Relaxed surfaces of KLi3Lu4Si4O16 (P1)

Miller indices refer to the conventional cell with roughly a = 5.0 Å, b = 10.8 Å, c = 6.3 Å, alpha = 90.0°, beta = 90.0°, gamma = 90.0°. A slab's termination, or an adsorbate's site, needn't be the most stable one. Unless it was free, the lattice is the bulk crystal's, which may come from another functional.

A (001) slab (4 K, 12 Li, 16 Lu, 64 O and 16 Si atoms), relaxed in r2SCAN with the first 44 atoms held:
112
Lattice="10.0199 0 0 4.6486 10.9134 0 0 0 28.2075" pbc="T T F"
O 8.326 9.775 12.321
O 13.336 9.775 12.321
Si 6.736 9.974 12.419
Si 11.746 9.974 12.419
O 1.608 0.603 12.476
O 6.618 0.603 12.476
Lu 2.276 2.66 12.603
Lu 7.286 2.66 12.603
O 3.457 4.576 12.581
Si 5.072 4.649 12.626
O 8.467 4.576 12.581
Si 10.082 4.649 12.626
Lu 4.564 7.979 12.555
Lu 9.573 7.979 12.555
O 5.714 6.135 12.698
O 10.724 6.135 12.698
O 6.09 9.175 13.727
O 11.1 9.175 13.727
O 5.712 3.789 13.882
O 10.722 3.789 13.882
Li 7.246 5.609 14.054
Li 12.256 5.609 14.054
K 4.763 0.259 14.154
K 9.773 0.259 14.154
O 3.492 7.631 14.467
O 8.501 7.631 14.467
O 3.091 2.246 14.61
O 8.101 2.246 14.61
O 3.493 5.28 15.632
O 8.503 5.28 15.632
Si 4.102 6.778 15.744
Si 9.111 6.778 15.744
Lu 6.897 8.757 15.731
Lu 11.907 8.757 15.731
Lu 4.626 3.432 15.785
Lu 9.636 3.432 15.785
Si 2.446 1.448 15.919
Si 7.456 1.448 15.919
O 5.704 6.888 15.863
O 10.714 6.888 15.863
O 7.599 10.823 15.882
O 12.609 10.823 15.882
O 0.853 1.624 16.011
O 5.862 1.624 16.011
K 14.52 10.681 7.512
Li 7.406 6.205 8.123
O 3.666 7.819 8.161
O 8.467 2.01 8.265
O 3.205 2.31 8.344
O 8.81 7.566 8.381
O 4.446 5.233 8.961
Si 4.516 6.829 9.132
O 6.095 7.244 9.053
O 8.866 5.066 9.197
O 7.912 10.719 9.423
Si 7.683 1.243 9.465
Si 2.671 1.316 9.492
O 6.098 1.514 9.54
Lu 9.794 3.108 9.52
Lu 4.757 3.213 9.483
Si 9.44 6.56 9.487
O 12.758 10.584 9.452
O 1.047 1.321 9.594
Lu 12.269 8.481 9.603
O 11.023 6.686 9.715
Lu 7.491 8.686 9.728
O 3.752 7.235 10.621
Li 5 0.259 10.678
O 3.422 2.046 10.834
O 8.441 1.999 10.798
Li 9.979 0.13 10.9
O 8.578 7.102 10.85
Li 12.096 5.708 11.07
O 5.938 9.214 11.2
O 10.921 9.2 11.215
Li 7.306 5.56 11.268
O 5.83 3.893 11.365
O 10.813 3.881 11.352
O 3.303 7.519 16.983
O 8.341 7.538 16.996
O 3.226 2.234 17.129
O 8.267 2.248 17.112
Li 11.856 5.889 17.073
Li 7.035 5.744 17.264
Li 4.57 0.313 17.402
O 10.622 4.307 17.49
O 5.742 9.418 17.492
O 10.75 9.462 17.53
Li 9.571 0.189 17.617
O 5.421 4.164 17.727
Lu 1.693 2.738 18.632
O 8.176 4.757 18.614
O 8.138 10.09 18.734
Lu 6.951 2.953 18.757
Si 9.758 4.866 18.846
Lu 4.432 8.2 18.838
Lu 9.418 8.313 18.803
O 13.106 9.89 18.791
Si 6.515 10.107 18.845
O 1.293 0.708 18.946
O 6.48 0.851 18.91
Si 11.527 10.187 18.873
O 10.348 6.355 19.131
Si 4.667 4.582 19.22
O 3.093 4.155 19.33
O 4.73 6.18 19.363
O 10.377 3.861 19.96
O 5.984 9.093 19.977
O 10.736 9.412 20.064
O 5.536 3.613 20.195
Li 11.789 5.215 20.228
K 4.681 0.746 20.814

A (130) slab (4 K, 12 Li, 16 Lu, 64 O and 16 Si atoms), relaxed in r2SCAN with the first 52 atoms held:
112
Lattice="6.2837 0 0 -0.1209 18.2826 0 0 0 29.0495" pbc="T T F"
O 6.09 2.865 12.34
O 4.593 15.944 12.312
Si 1.75 17.144 12.297
O 2.968 18.268 12.399
O 3.567 3.009 12.495
Lu 1.616 10.813 12.524
Lu 1.733 1.794 12.594
Si 1.655 7.389 12.603
O 0.45 18.129 12.624
O 4.481 12.545 12.678
Li -0.008 5.184 12.874
Li 3.174 14.223 13.005
K 0.042 14.263 13.048
Li 3.239 5.096 13.13
O 1.91 15.971 13.383
Si 4.896 2.857 13.48
Lu 4.787 8.456 13.469
O 5.947 10.403 13.451
O 2.973 7.199 13.598
Lu 4.779 17.709 13.554
O 0.439 7.401 13.722
O 3.428 10.265 13.71
Si 4.648 11.389 13.779
O 1.824 12.611 13.752
O 5.003 4.261 14.284
O 4.91 1.518 14.387
O 1.911 4.723 14.716
O 1.7 1.988 14.759
O 4.786 11.926 15.298
Si 1.943 13.125 15.283
O 6.163 17.13 15.326
O 3.162 14.25 15.385
Lu 1.809 6.795 15.51
O 3.639 17.273 15.481
Si 1.849 3.371 15.589
O 0.643 14.111 15.61
Lu 1.806 16.058 15.58
O 4.675 8.527 15.664
Li 0.186 1.165 15.859
K 0.236 10.244 16.034
Li 3.368 10.205 15.991
Li 3.433 1.078 16.116
O 6.14 6.384 16.437
O 2.103 11.953 16.368
Lu 4.981 4.438 16.455
Lu 4.972 13.691 16.54
Si 4.968 17.122 16.466
O 3.166 3.181 16.584
O 0.632 3.383 16.708
O 3.621 6.247 16.696
O 2.017 8.592 16.738
Si 4.842 7.371 16.765
O 1.511 1.975 7.884
K 0.055 0.091 8.718
O 1.648 12.81 8.842
O 1.337 9.959 9.036
Si 1.732 2.699 9.251
O 2.955 3.849 9.45
O 6.112 6.871 9.535
O 3.323 6.966 9.633
Si 1.536 11.403 9.647
O 0.428 3.715 9.677
Lu 1.602 5.67 9.747
Lu 1.52 14.741 9.705
O 4.261 16.709 9.695
Li 2.799 8.896 10.036
Li 0.24 8.774 10.066
Li 2.933 18.12 10.284
O 2.001 1.583 10.432
Si 4.746 6.916 10.43
O 5.776 14.497 10.36
Lu 4.765 3.66 10.625
Lu 4.639 12.494 10.627
O 2.887 11.276 10.651
O 3.319 14.318 10.732
Si 4.503 15.547 10.748
O 0.35 11.662 10.825
O 1.602 16.61 10.758
O 4.843 8.305 11.295
O 4.764 5.58 11.434
O 1.665 8.733 11.718
O 1.54 5.957 11.832
O 5.172 0.286 17.214
O 4.979 15.78 17.352
O 2.051 0.629 17.637
O 1.771 16.195 17.756
O -0.037 12.828 18.225
O 5.005 7.918 18.295
Si 2.1 8.964 18.313
Lu 1.938 2.538 18.432
O 3.282 10.191 18.352
Lu 1.964 12.011 18.425
O 3.716 13.228 18.419
O 4.737 4.637 18.616
Si 1.888 17.577 18.628
O 0.826 10.01 18.704
Li 3.666 6.374 18.772
Li 3.834 15.602 19.046
Li 0.096 15.734 18.97
Lu 5.123 0.549 19.307
O 2.331 7.783 19.346
O -0.001 2.501 19.388
Lu 5.087 9.772 19.371
Si 5.076 13.1 19.414
O 3.302 17.501 19.444
O 0.508 17.65 19.503
O 3.756 2.373 19.601
Si 4.979 3.521 19.803
O 5.291 14.544 20.017
O 4.968 11.701 20.23
K 0.388 6.112 20.323
O 5.188 4.25 21.169
